Relaxed structures: amorphous Co70B24Fe6

A learned potential made each cell by melting and quenching, and DFT then relaxed it at 0 K.

A cell of the glass, with its volume free (24 B, 70 Co and 6 Fe atoms), relaxed in r2SCAN:
100
Lattice="9.8667 0 0 0 9.8667 0 0 0 9.8667" pbc="T T T"
Co 1.027 2.116 0.078
B 7.053 4.211 0.227
Co 2.872 6.536 0.202
Co 0.253 6.518 0.432
B 3.556 4.72 0.473
B 1.955 0.425 0.718
Co 7.368 0.505 0.68
Co 9.155 4.258 0.666
Co 3.694 8.667 0.739
B 5.695 1.66 0.935
B 9.019 1.751 1.024
Co 8.39 8.256 1.045
Co 3.8 1.126 1.308
Fe 5.098 3.616 1.302
Co 4.934 6.014 1.279
Co 7.336 2.723 1.528
B 6.778 6.93 1.512
B 1.79 7.481 1.54
Co 5.863 8.627 1.627
Co 2.665 3.215 1.659
B 8.578 6.346 1.698
Co 0.043 0.159 1.768
Co 7.099 5.041 2.096
Fe 1.537 5.237 2.089
B 1.769 1.502 2.179
Co 0.172 2.872 2.362
Co 2.173 9.312 2.51
B 7.493 9.398 2.638
Co 0.29 7.329 2.804
B 4.228 9.453 2.756
Co 5.85 1.05 2.902
Co 3.339 7.239 2.874
Co 8.389 1.366 3.206
Co 9.221 5.169 3.208
B 7.893 3.466 3.305
Co 3.629 4.627 3.337
Co 7.632 7.318 3.286
Co 5.738 3.591 3.503
Co 3.494 1.448 3.625
Co 5.438 6.18 3.588
Co 5.673 8.626 3.935
Co 0.922 0.939 4.017
Co 1.885 3.108 3.998
Co 9.097 9.013 4.07
B 7.157 0.182 4.354
Co 1.401 5.789 4.439
B 3.543 6.189 4.607
Co 9.445 3.342 4.671
Co 7.236 4.903 4.761
Co 1.245 8.168 4.801
Co 3.32 9.182 4.752
Co 7.015 2.276 4.995
B 6.624 6.873 5.059
Fe 4.529 2.746 5.285
Co 8.883 6.634 5.281
Co 5.407 0.487 5.507
Co 8.773 0.829 5.606
B 0.782 0.099 5.78
Fe 2.694 4.31 5.792
Co 4.907 5.14 5.794
Co 4.805 7.575 5.791
Co 7.341 8.594 5.845
Co 2.531 1.31 5.985
B 1.011 2.847 6.017
Co 2.737 6.747 6.304
B 0.696 6.91 6.319
B 8.296 4.917 6.393
Co 8.715 2.843 6.74
Co 6.339 3.567 6.835
Co 0.438 4.798 6.763
B 3.823 9.682 6.825
Co 9.507 8.714 6.931
Co 1.963 8.958 7.026
Co 6.728 6.33 7.066
B 4.303 3.636 7.318
Co 5.621 8.918 7.42
Co 7.244 0.928 7.518
Co 0.478 1.261 7.492
Co 4.666 1.602 7.467
Co 2.189 2.968 7.688
Co 8.929 6.573 7.745
Co 3.281 5.256 8.033
Co 1.373 6.772 8.208
Co 8.009 4.411 8.301
Co 3.583 8.026 8.318
B 0.221 3.388 8.416
Co 7.556 8.533 8.545
Co 2.761 0.647 8.704
Fe 5.447 4.978 8.79
B 9.86 5.164 8.786
Co 8.544 2.263 9.085
Co 6.242 2.596 9.073
B 9.472 7.966 9.056
Co 9.375 0.098 9.246
Co 3.759 2.914 9.339
Fe 5.237 0.193 9.374
Co 5.546 7.424 9.378
Co 1.669 4.451 9.593
Co 7.57 6.204 9.69
Co 1.419 8.593 9.749

A cell of the glass, with its volume free (24 B, 70 Co and 6 Fe atoms), relaxed in r2SCAN:
100
Lattice="9.8719 0 0 0 9.8719 0 0 0 9.8719" pbc="T T T"
Co 7.87 4.077 0.348
Co 3.692 7.399 0.252
Co 1.982 9.111 0.261
Co 1.47 1.632 0.39
Co 2.72 5.179 0.375
Co 5.294 5.475 0.548
Co 5.752 3.159 0.73
B 5.542 7.935 0.824
B 5.705 1.214 1.071
B 8.388 0.303 1.241
Co 3.753 1.649 1.204
B 2.223 3.349 1.212
Fe 7.206 6.749 1.268
Co 1.494 6.946 1.344
Co 9.845 3.281 1.576
Co 9.259 5.718 1.651
Co 6.633 9.505 1.681
Co 4.091 9.206 1.836
B 2.295 0.559 1.996
Co 7.71 2.022 2.005
Co 9.059 8.39 1.962
Co 3.924 3.896 2.057
Co 0.2 0.809 2.229
Co 1.616 4.909 2.524
Co 4.12 6.469 2.467
B 5.586 8.024 2.611
Fe 7.709 4.237 2.701
Co 1.69 8.731 2.752
Co 5.4 2.009 2.965
Co 1.915 2.477 2.987
B 0.361 6.829 3.01
B 7.305 8.388 3.268
Co 5.57 4.676 3.494
B 3.24 4.971 3.628
Co 8.214 6.64 3.582
Co 8.209 0.363 3.674
Co 3.437 0.743 3.762
Co 3.925 8.228 4.041
Co 5.793 9.68 4.005
Co 9.416 2.596 4.086
Co 9.724 4.962 4.072
Co 1.901 6.696 4.279
Fe 6.054 6.938 4.312
Fe 9.668 8.396 4.384
Co 0.98 0.62 4.509
Co 7.046 2.447 4.508
Co 4.018 3.181 4.478
B 2.103 8.782 4.667
B 2.39 2.065 5.015
Co 7.437 4.679 4.998
Co 1.939 4.226 5.146
Co 4.126 5.865 5.115
Co 7.479 8.557 5.442
B 6.998 0.664 5.467
Co 5.142 1.369 5.722
B 0.647 5.85 5.713
B 3.136 7.892 5.849
Co 8.527 6.561 5.947
Co 8.938 0.691 6.018
Fe 2.932 0.245 6.105
Co 5.141 8.619 6.237
Co 0.87 2.323 6.299
Co 5.468 3.84 6.279
Co 1.075 8.238 6.34
Co 9.411 4.187 6.403
B 3.459 4.502 6.491
Co 6.115 6.236 6.624
Co 2.377 6.236 6.666
Co 3.31 2.577 6.824
B 7.478 4.8 6.967
B 4.251 7.003 6.972
Co 7.561 2.558 7.11
Co 6.765 0.138 7.428
B 4.632 0.328 7.407
B 7.045 7.892 7.367
Co 0.109 6.337 7.608
Co 8.891 8.629 7.566
Co 0.99 0.436 7.679
Co 1.732 4.308 7.765
Co 3.194 8.508 7.929
B 8.63 0.858 8.038
Co 5.4 2.108 8.198
B 1.778 2.318 8.222
Co 4.122 5.409 8.211
B 8.456 4.204 8.259
B 0.874 8.439 8.435
Co 6.196 4.318 8.534
Co 9.626 2.591 8.631
Co 7.75 6.228 8.604
Co 5.507 7.44 8.624
Co 3.196 0.932 8.684
Co 1.897 6.762 8.878
Co 3.602 3.224 9.297
Co 0.097 4.998 9.501
Co 7.462 8.614 9.521
Fe 5.096 9.687 9.478
Co 9.59 0.042 9.643
Co 7.339 1.339 9.602
B 1.406 3.517 9.571
Co 9.548 7.41 9.735

A cell of the glass, with its volume free (24 B, 70 Co and 6 Fe atoms), relaxed in r2SCAN:
100
Lattice="9.8445 0 0 0 9.8445 0 0 0 9.8445" pbc="T T T"
B 8.3 1.69 0.105
Co 0.2 2.61 0.232
B 5.076 6.897 0.155
Co 5.419 8.98 0.188
Co 2.044 4.273 0.402
Co 5.794 3.217 0.574
B 3.755 3.161 0.701
Co 9.088 7.386 0.727
Co 7.212 5.248 0.889
Co 9.569 4.965 0.967
Co 6.851 0.965 1.201
Co 3.565 0.093 1.354
Co 9.421 0.418 1.4
B 4.875 1.615 1.379
Co 4.25 5.082 1.482
Co 3.475 7.48 1.497
Co 1.386 8.723 1.503
Co 2.175 2.165 1.58
Co 7.405 8.647 1.66
Co 8.199 3.031 1.826
B 0.608 3.49 1.978
Co 5.9 6.879 1.982
Co 1.128 6.374 2.335
B 5.201 8.706 2.301
B 6.28 2.347 2.572
Co 4.271 3 2.713
Co 8.129 6.253 2.795
Co 2.232 4.261 2.942
Co 6.295 4.44 2.857
B 3.125 6.095 2.964
Co 5.287 0.643 3.197
Co 9.277 8.189 3.162
B 3.717 9.146 3.155
Co 7.916 0.483 3.322
Fe 2.417 0.841 3.458
Co 0.426 2.318 3.65
Co 9.543 4.576 3.559
Co 2.085 8.138 3.726
Co 4.377 7.429 3.837
B 6.33 6.282 3.881
Co 6.663 8.373 4.01
Co 7.762 2.708 4.082
B 0.167 6.519 4.12
Co 0.404 0.049 4.236
Co 4.454 4.963 4.354
Co 2.949 2.811 4.673
Co 5.498 2.76 4.733
B 1.241 3.966 4.742
Co 2.222 5.962 4.803
Fe 7.344 4.728 5.008
B 8.462 8.976 5.007
Co 8.176 6.871 5.227
Fe 3.969 0.536 5.261
Co 6.406 0.633 5.43
Co 8.712 1.213 5.492
B 1.972 9.484 5.485
Co 0.62 7.848 5.565
B 5.302 8.692 5.638
Co 5.612 6.734 5.675
Co 9.414 3.373 5.906
Co 1.232 1.59 6.037
Co 0.123 5.55 5.982
B 3.972 3.741 6.092
Co 3.371 8.066 6.148
Co 1.979 4.043 6.578
Co 5.679 4.511 6.634
B 3.042 2.335 6.72
Co 7.277 2.688 6.695
Co 7.143 8.457 6.696
Co 3.711 5.757 6.818
Co 9.394 9.43 6.899
Co 4.963 2.095 6.979
B 7.564 0.594 7.245
B 6.789 6.511 7.237
B 1.575 8.79 7.178
Co 7.995 5.006 7.307
Co 2.942 0.439 7.429
Co 1.648 6.727 7.455
Fe 5.279 9.696 7.633
Fe 9.047 7.155 7.764
B 0.979 0.598 7.886
Co 9.181 1.82 7.945
Co 5.063 7.411 7.923
B 5.999 3.327 8.309
Co 0.248 4.51 8.339
B 2.193 4.931 8.33
Co 1.82 2.495 8.414
Co 3.907 3.779 8.453
Co 6.603 1.494 8.771
Co 5.861 5.284 8.889
Co 3.117 8.474 9.048
Co 0.562 8.676 9.014
Co 8.105 9.472 9.13
Co 7.906 3.583 9.175
B 8.562 5.66 9.206
Co 3.502 6.077 9.24
Co 4.117 1.486 9.301
Fe 7.088 7.333 9.28
Co 1.791 0.63 9.783
Co 1.327 6.58 9.801

A cell of the glass, with its volume free (24 B, 70 Co and 6 Fe atoms), relaxed in r2SCAN:
100
Lattice="9.8597 0 0 0 9.8597 0 0 0 9.8597" pbc="T T T"
Co 8.418 2.412 0.16
B 9.05 8.708 0.208
B 6.397 2.263 0.463
Co 5.86 5.919 0.473
Co 5.389 8.411 0.515
B 1.688 0.799 0.625
Co 9.71 4.84 0.61
Co 3.26 2.22 0.857
Co 0.905 2.515 0.924
Co 1.186 8.8 0.878
Co 1.875 6.228 1.058
Co 7.168 4.057 1.304
Co 3.479 9.62 1.334
Co 9.252 0.576 1.456
Co 7.608 8.467 1.558
B 1.582 4.261 1.661
Co 6.042 0.497 1.77
Co 3.609 4.559 1.819
Co 3.99 6.868 1.766
Co 9.669 7.082 1.765
Co 5.287 3.025 2.143
B 6.121 7.172 2.083
Co 9.217 3.329 2.375
Co 7.719 5.971 2.382
Co 1.722 0.685 2.703
Co 7.428 2.033 2.73
Co 4.943 8.632 2.937
B 7.898 0.026 2.973
Co 2.14 8.004 2.976
Co 4.153 1.303 3.121
Co 0.381 5.253 3.107
Co 1.971 3.056 3.207
Co 9.625 8.827 3.226
Co 5.378 6.114 3.707
Fe 9.54 1.399 3.801
Co 6.843 4.054 3.895
Co 2.591 5.586 3.879
Co 7.273 7.945 3.918
B 0.491 7.071 4.005
B 5.841 2.292 4.061
Co 6.293 0.299 4.214
B 3.705 7.31 4.182
Fe 4.135 3.793 4.395
B 2.773 1.496 4.574
Co 3.392 9.387 4.571
Co 9.16 3.605 4.663
B 1.328 4.136 4.75
Co 8.192 5.922 4.677
B 8.411 9.664 4.72
Fe 1.189 9.618 4.969
Co 5.231 8.243 5.21
B 5.767 4.942 5.376
Co 1.173 2.249 5.525
Co 2.021 7.436 5.48
Co 4.738 1.585 5.567
Fe 7.491 1.797 5.617
Co 0.445 5.711 5.618
Co 9.372 7.988 5.573
B 5.938 3.224 5.7
Co 4.073 6.084 5.935
B 3.11 2.584 6.044
Co 6.448 6.606 6.278
Co 7.301 8.989 6.273
B 0.418 3.834 6.369
Fe 7.734 4.305 6.405
Co 9.47 0.533 6.457
Co 2.442 4.316 6.513
Co 2.726 0.739 6.611
Co 3.522 8.462 6.975
B 0.501 7.045 7.141
B 5.491 8.231 7.135
Co 5.608 0.368 7.366
Co 5.554 4.513 7.368
Co 8.46 6.452 7.391
Co 9.027 2.626 7.495
Co 1.287 8.822 7.534
B 7.805 0.77 7.607
Co 2.324 6.342 7.805
Co 1.554 2.377 7.946
Co 3.915 2.619 7.926
Fe 0.297 4.964 8.018
Co 6.554 2.404 8.135
B 3.724 4.818 8.148
Co 8.875 8.756 8.061
B 6.666 5.958 8.343
Co 4.723 6.668 8.288
Co 6.763 7.994 8.566
B 4.63 8.947 8.624
Co 7.757 4.384 8.847
Co 2.805 0.337 8.871
Co 0.173 0.755 8.995
B 0.13 3.283 9.156
Co 0.442 7.122 9.21
Co 2.272 4.197 9.487
Co 3.032 7.847 9.535
Co 7.41 0.322 9.565
Co 4.989 1.011 9.598
Co 4.97 3.762 9.689
B 3.703 5.709 9.83
Co 8.155 6.563 9.853
